Relaxed structures from a DFT study of a Si dangling bond (backed by three Si) near the interface of SiO2 on Si(001)

They can include metastable forms and reference structures, such as a clean host or a free molecule. Learned potentials proposed many of the starting structures, and made any amorphous part.

A reaction's end (H7O86Si166, charge +1), relaxed in HSE06:
259
Lattice="12.1738 0 0 0 12.1738 0 -0.3008 0.1299 29.8115" pbc="T T T"
O 0.975 8.326 0.029
O 5.999 6.089 0.139
Si 9.375 11.261 0.13
O 3.807 1.393 0.232
Si 2.463 8.959 0.428
O 10.441 10.116 0.512
Si 2.282 0.904 0.623
Si 5.299 1.911 0.718
Si 4.529 5.577 0.701
Si 7.487 6.637 0.708
Si 11.727 7.692 0.654
Si 7.135 10.571 0.655
Si 11.89 3.902 0.821
Si 9.537 3.287 0.938
O 9.879 0.336 1.007
Si 2.339 10.968 1.737
Si 6.121 0.075 1.948
Si 3.531 7.36 1.853
Si 1.135 2.433 1.997
Si 12.112 5.892 2.014
Si 7.219 8.603 1.964
Si 10.918 9.443 1.951
Si 4.84 3.731 2.091
Si 8.423 4.984 2.072
Si 9.666 1.391 2.241
Si 0.521 10.415 3.201
Si 4.193 11.559 3.182
Si 2.94 3.151 3.347
Si 1.781 6.649 3.286
Si 5.342 8.02 3.267
Si 6.655 4.288 3.438
Si 10.26 5.559 3.416
Si 9.054 9.099 3.358
Si 7.81 0.688 3.457
Si 11.583 1.781 3.474
Si 3.557 1.223 4.584
Si 1.136 8.551 4.571
Si 10.886 3.681 4.714
Si 2.375 4.926 4.747
Si 6.001 6.185 4.661
Si 4.765 9.806 4.661
Si 8.451 10.964 4.692
Si -0.04 12.111 4.749
Si 7.215 2.483 4.808
Si 9.664 7.35 4.784
Si 1.789 0.614 6.036
Si 5.341 1.839 6.038
Si 11.533 7.974 6.042
Si 2.939 9.159 5.995
Si 6.607 10.372 6.034
Si 9.073 3.077 6.096
Si 0.53 4.309 6.063
Si 4.213 5.536 6.059
Si 7.809 6.74 6.075
Si 10.267 11.562 6.067
Si 9.676 1.234 7.412
Si 1.15 2.459 7.381
Si 4.783 3.68 7.394
Si 8.435 4.907 7.425
Si -0.066 6.137 7.406
Si 3.575 7.358 7.396
Si 7.214 8.562 7.425
Si 10.886 9.76 7.433
Si 2.364 10.97 7.396
Si 5.993 12.2 7.393
Si 7.828 0.644 8.743
Si 2.963 3.082 8.748
Si 11.5 1.862 8.752
Si 6.606 4.276 8.766
Si 10.276 5.525 8.757
Si 1.76 6.728 8.758
Si 5.396 7.942 8.779
Si 9.049 9.147 8.783
Si 0.536 10.399 8.768
Si 4.178 11.578 8.757
Si -0.071 0.058 10.122
Si 3.566 1.25 10.097
Si 7.237 2.464 10.118
Si 10.902 3.696 10.111
Si 2.377 4.901 10.117
Si 5.992 6.095 10.138
Si 9.641 7.306 10.14
Si 1.127 8.551 10.097
Si 4.79 9.77 10.122
Si 8.439 11.002 10.104
Si 5.396 1.85 11.447
Si 2.952 9.14 11.442
Si 1.749 0.666 11.482
Si 9.066 3.107 11.466
Si 0.571 4.279 11.473
Si 4.174 5.497 11.521
Si 7.819 6.679 11.51
Si 11.482 7.928 11.457
Si 6.614 10.402 11.463
Si 10.261 11.631 11.456
Si 6.001 0.056 12.825
Si 9.681 1.302 12.818
Si 4.809 3.641 12.848
Si -0.031 6.104 12.806
Si 3.534 7.349 12.85
Si 7.19 8.552 12.781
Si 10.833 9.77 12.761
Si 2.334 10.964 12.761
Si 1.189 2.486 12.89
Si 8.448 4.865 12.918
Si 8.991 9.202 14.108
Si 0.502 10.325 14.078
Si 4.142 11.558 14.118
Si 7.83 0.755 14.158
Si 11.497 1.903 14.204
Si 10.359 5.512 14.179
Si 1.738 6.698 14.242
Si 5.377 7.981 14.155
Si 3.052 3.015 14.281
Si 6.58 4.225 14.277
Si 9.722 7.406 15.419
Si 8.373 11.069 15.424
Si -0.101 12.151 15.404
Si 5.981 6.167 15.479
Si 1.054 8.548 15.546
Si 4.774 9.789 15.529
Si 3.589 1.101 15.614
Si 10.925 3.712 15.626
Si 2.504 4.895 15.593
Si 7.148 2.394 15.748
Si 7.948 6.597 16.639
Si 10.284 11.434 16.711
Si 1.774 0.102 16.789
Si 2.835 9.361 16.799
Si 6.44 10.931 16.753
Si 8.891 3.562 16.879
Si 0.684 4.317 16.917
Si 11.253 8.462 16.869
Si 5.532 1.04 16.987
Si 4.309 5.574 16.998
O 8.302 5.073 17.118
O 10.739 9.955 17.239
O 2.329 10.826 17.305
O 0.395 5.769 17.591
H 4.795 4.355 17.708
H 10.042 0.144 17.881
O 7.852 7.635 17.894
O 3.08 8.429 18.138
O 6.878 10.163 18.15
O 1.258 0.763 18.185
O 1.048 3.345 18.178
O 9.233 3.114 18.42
O 11.346 7.839 18.376
Si 4.151 7.306 18.626
Si 11.711 6.345 18.826
Si 7.029 8.685 18.791
O 5.544 8.072 18.945
Si 1.581 2.086 19.031
O 10.378 5.469 19.001
Si 4.596 1.325 19.195
O 3.19 2.173 19.233
Si 9.672 4.149 19.592
O 4.311 12.013 19.823
O 3.724 6.727 20.107
O 5.615 2.108 20.185
O 0.427 6.339 20.156
O 7.822 8.838 20.188
O 0.778 1.971 20.436
O 8.407 4.638 20.443
O 10.751 3.404 20.498
H 2.119 10.998 20.617
O 6.082 5.734 20.796
O 7.991 1.46 21.081
H 2.392 7.998 21.069
Si 3.455 11.379 21.066
O 10.585 0.868 21.153
Si 11.535 2.19 21.175
O 8.71 11.145 21.162
Si 4.703 6.358 21.359
Si 6.542 2.021 21.5
Si 7.268 4.917 21.521
Si 8.107 9.692 21.525
Si 0.539 6.956 21.634
Si 9.104 0.444 21.66
O 1.71 8.056 21.742
O 4.203 10.087 21.691
O 11.316 7.645 22.034
O 6.709 3.512 22.098
O 3.348 0.325 22.239
O 5.04 7.68 22.213
O 3.988 5.227 22.265
O 6.713 9.793 22.326
O 9.178 9.006 22.499
O 5.857 1.083 22.644
O 0.789 5.697 22.623
Si 5.226 9.238 22.589
O 11.787 2.644 22.712
O 7.771 5.801 22.783
Si 4.334 1.142 23.206
O 3.883 2.684 23.16
O 9.978 4.554 23.214
Si 10.376 8.216 23.195
O 9.02 0.567 23.277
Si 3.879 4.238 23.529
Si 11.024 3.504 23.845
Si 8.958 5.627 23.862
Si 1.095 5.317 24.144
O 9.737 7.018 24.085
O 11.265 9.126 24.208
O 4.969 9.399 24.192
O 2.478 4.522 24.27
O 11.283 0.221 24.465
Si 9.843 0.944 24.598
O 5.062 4.538 24.606
O 4.236 0.502 24.708
O -0.059 4.326 24.72
O 10.147 2.519 24.775
O 1.179 6.667 25.019
O 1.686 12.026 24.98
O 4.737 7.055 25.23
O 8.418 5.1 25.284
Si 5.402 8.513 25.475
O 7.023 8.485 25.643
Si 0.195 12.107 25.597
Si 3.078 0.139 25.762
Si 4.968 5.583 25.827
Si 11.152 9.338 25.812
O 9.07 0.455 25.907
O 9.57 9.387 26.094
O -0.249 10.7 26.277
Si 1.133 7.408 26.439
O 2.244 8.574 26.503
O 0.267 1.236 26.627
O 11.858 8.101 26.612
Si 8.058 9.254 26.633
O 2.873 1.46 26.737
O 3.715 5.071 26.74
O 6.286 5.705 26.726
Si 7.768 5.058 26.751
O 7.47 10.751 26.82
O 3.27 11.073 26.772
O 4.787 9.042 26.88
O 7.472 3.542 27.204
Si 8.291 12.092 27.195
Si 3.299 9.533 27.272
Si 1.509 1.784 27.503
O 1.454 6.232 27.561
O 7.288 1.031 27.777
O 1.596 3.57 27.759
Si 2.579 5.112 27.83
O 8.722 5.874 27.778
O 8.168 8.466 28.036
H 0.801 3.8 28.322
Si 7.289 2.509 28.424
O 9.333 11.72 28.371
Si 8.743 7.154 28.808
O 2.993 9.411 28.854
O 1.257 1.185 28.953
H -0.238 4.302 29.181
H 6.049 10.48 29.224
O 5.889 2.59 29.25
O 3.204 5.191 29.287
O 10.274 7.423 29.334
O 8.551 2.816 29.378

A reaction's end (H7O86Si166, charge +1), relaxed in HSE06:
259
Lattice="12.1738 0 0 0 12.1738 0 -0.3008 0.1299 29.8115" pbc="T T T"
O 0.973 8.286 0.036
O 5.973 6.08 0.122
Si 9.388 11.246 0.121
O 3.841 1.35 0.224
Si 2.469 8.927 0.408
Si 2.306 0.857 0.527
O 10.446 10.087 0.498
Si 4.486 5.554 0.641
Si 11.72 7.665 0.631
Si 7.143 10.566 0.642
Si 5.313 1.902 0.705
Si 7.456 6.635 0.674
Si 9.451 3.264 0.95
O 9.905 0.301 1.032
Si 11.83 3.811 1.16
Si 2.346 10.95 1.697
Si 3.535 7.34 1.836
Si 6.129 0.068 1.936
Si 7.209 8.596 1.948
Si 10.92 9.424 1.941
Si 1.244 2.374 1.994
Si 4.843 3.731 2.06
Si 8.394 5.003 2.065
Si 12.121 5.898 2.074
Si 9.645 1.369 2.239
Si 0.53 10.418 3.169
Si 4.191 11.555 3.159
Si 1.803 6.67 3.303
Si 5.334 8.017 3.255
Si 9.044 9.099 3.341
Si 2.981 3.158 3.365
Si 6.637 4.288 3.43
Si 10.226 5.564 3.426
Si 7.793 0.679 3.463
Si 11.568 1.839 3.451
Si 3.574 1.212 4.583
Si 1.139 8.572 4.573
Si 4.764 9.807 4.647
Si 10.872 3.707 4.733
Si 5.995 6.189 4.655
Si 8.451 10.96 4.686
Si -0.024 12.128 4.712
Si 7.214 2.489 4.803
Si 2.378 4.931 4.751
Si 9.652 7.372 4.788
Si 1.793 0.625 6.023
Si 5.349 1.839 6.041
Si 11.534 7.983 6.035
Si 2.945 9.169 5.994
Si 6.604 10.372 6.027
Si 10.274 11.581 6.042
Si 9.063 3.078 6.102
Si 0.533 4.319 6.066
Si 4.215 5.54 6.062
Si 7.801 6.741 6.074
Si 9.676 1.236 7.41
Si 1.149 2.463 7.377
Si 4.784 3.682 7.394
Si 8.432 4.913 7.427
Si -0.068 6.148 7.405
Si 3.574 7.364 7.394
Si 7.21 8.566 7.422
Si 10.891 9.776 7.419
Si 2.361 10.978 7.39
Si 5.996 12.198 7.391
Si 7.829 0.644 8.743
Si 11.5 1.866 8.749
Si 2.962 3.086 8.746
Si 6.604 4.28 8.767
Si 10.275 5.531 8.756
Si 1.759 6.735 8.757
Si 5.394 7.947 8.779
Si 9.051 9.159 8.771
Si 0.536 10.406 8.764
Si 4.176 11.585 8.753
Si -0.072 0.063 10.121
Si 3.565 1.254 10.096
Si 7.237 2.465 10.117
Si 10.901 3.701 10.109
Si 2.375 4.906 10.115
Si 5.989 6.1 10.138
Si 9.642 7.317 10.134
Si 1.125 8.558 10.095
Si 4.785 9.776 10.119
Si 8.439 11.004 10.104
Si 5.395 1.853 11.445
Si 2.949 9.145 11.441
Si 1.748 0.669 11.482
Si 9.065 3.11 11.465
Si 0.571 4.282 11.472
Si 4.171 5.501 11.52
Si 7.819 6.686 11.505
Si 11.481 7.934 11.456
Si 6.611 10.405 11.459
Si 10.261 11.635 11.456
Si 5.998 0.058 12.824
Si 9.68 1.305 12.819
Si 4.806 3.644 12.847
Si -0.033 6.108 12.803
Si 3.531 7.353 12.848
Si 7.187 8.556 12.779
Si 10.832 9.774 12.762
Si 2.332 10.968 12.763
Si 1.188 2.49 12.89
Si 8.446 4.87 12.915
Si 8.988 9.207 14.106
Si 0.5 10.328 14.081
Si 4.141 11.561 14.119
Si 7.828 0.757 14.157
Si 11.496 1.907 14.205
Si 10.357 5.515 14.177
Si 1.736 6.701 14.241
Si 5.374 7.984 14.153
Si 3.051 3.018 14.283
Si 6.577 4.229 14.274
Si 9.718 7.409 15.415
Si 8.371 11.073 15.425
Si -0.101 12.155 15.407
Si 5.974 6.169 15.477
Si 1.052 8.549 15.547
Si 4.774 9.791 15.529
Si 3.59 1.103 15.617
Si 10.923 3.716 15.626
Si 2.502 4.899 15.595
Si 7.143 2.395 15.745
Si 7.942 6.6 16.633
Si 10.283 11.437 16.711
Si 1.775 0.103 16.793
Si 2.836 9.357 16.803
Si 6.438 10.932 16.758
Si 8.886 3.562 16.873
Si 0.683 4.321 16.921
Si 11.25 8.46 16.869
Si 5.531 1.043 16.994
Si 4.306 5.575 17.003
O 8.293 5.073 17.1
O 10.738 9.956 17.231
O 2.328 10.823 17.3
O 0.395 5.771 17.598
H 4.795 4.346 17.694
H 10.04 0.144 17.883
O 7.848 7.636 17.886
O 3.082 8.422 18.137
O 6.876 10.159 18.149
O 1.262 0.762 18.187
O 1.052 3.34 18.169
O 9.22 3.113 18.411
O 11.337 7.837 18.372
Si 4.15 7.301 18.641
Si 11.701 6.343 18.831
Si 7.029 8.681 18.795
O 5.544 8.069 18.946
Si 1.582 2.087 19.035
O 10.366 5.466 18.982
Si 4.597 1.327 19.208
O 3.192 2.178 19.232
Si 9.661 4.149 19.586
O 4.307 12.011 19.817
O 3.719 6.722 20.118
O 5.62 2.107 20.192
O 0.404 6.337 20.165
O 7.833 8.828 20.183
O 0.775 1.976 20.433
O 8.396 4.638 20.432
O 10.749 3.403 20.479
H 2.12 10.997 20.618
O 6.068 5.726 20.791
O 10.582 0.868 21.137
O 7.993 1.463 21.094
H 2.4 7.966 21.071
O 8.708 11.145 21.129
Si 3.454 11.382 21.071
Si 11.527 2.192 21.17
Si 4.699 6.353 21.377
Si 6.542 2.021 21.515
Si 7.261 4.92 21.517
Si 8.115 9.695 21.518
Si 0.532 6.957 21.644
Si 9.106 0.435 21.654
O 1.706 8.055 21.73
O 4.205 10.095 21.697
O 11.317 7.66 22.045
O 6.713 3.515 22.104
O 3.348 0.34 22.227
O 5.043 7.688 22.206
O 3.996 5.229 22.297
O 6.717 9.798 22.308
O 9.188 9.028 22.501
O 0.78 5.697 22.628
Si 5.232 9.245 22.59
O 5.855 1.082 22.651
O 11.767 2.651 22.702
O 7.765 5.822 22.763
Si 4.331 1.137 23.22
O 3.886 2.681 23.174
O 9.959 4.567 23.201
Si 10.38 8.234 23.208
O 9.033 0.522 23.271
Si 3.866 4.232 23.56
Si 10.998 3.509 23.835
Si 8.947 5.646 23.849
O 9.726 7.034 24.084
Si 1.073 5.311 24.155
O 11.269 9.141 24.221
O 4.995 9.409 24.193
O 2.451 4.509 24.27
O 11.298 0.239 24.477
Si 9.849 0.935 24.589
O 4.237 0.468 24.703
O 10.101 2.52 24.743
O -0.091 4.325 24.712
O 5.029 4.521 24.658
O 1.143 6.659 25.027
O 1.691 12.004 24.98
O 4.783 7.051 25.178
O 8.386 5.119 25.265
Si 5.425 8.503 25.465
O 7.049 8.487 25.64
Si 0.215 12.149 25.62
Si 3.078 0.114 25.773
Si 11.175 9.365 25.827
O 9.07 0.453 25.901
Si 4.926 5.599 25.857
O 9.587 9.409 26.108
O -0.249 10.736 26.297
Si 1.117 7.366 26.47
O 2.255 8.514 26.516
O 0.304 1.295 26.601
O 11.864 8.125 26.63
Si 8.075 9.259 26.63
Si 7.74 5.066 26.73
O 6.261 5.703 26.749
O 3.285 11.016 26.748
O 2.898 1.403 26.751
O 3.667 5.195 26.77
O 7.474 10.75 26.835
O 4.805 8.998 26.882
O 7.475 3.541 27.182
Si 8.299 12.091 27.187
Si 3.308 9.486 27.255
Si 1.544 1.919 27.477
O 1.378 6.192 27.584
O 1.716 3.539 27.685
H 11.173 4.122 27.714
O 7.293 1.027 27.777
Si 2.469 4.994 27.817
O 8.703 5.873 27.761
H 10.746 3.538 27.894
O 8.182 8.476 28.041
Si 7.289 2.511 28.395
O 9.341 11.733 28.375
Si 8.728 7.143 28.787
O 3.003 9.38 28.849
O 1.275 1.192 28.908
H 6.055 10.486 29.212
O 5.911 2.598 29.255
O 3.152 5.174 29.281
O 10.261 7.383 29.342
O 8.562 2.821 29.353
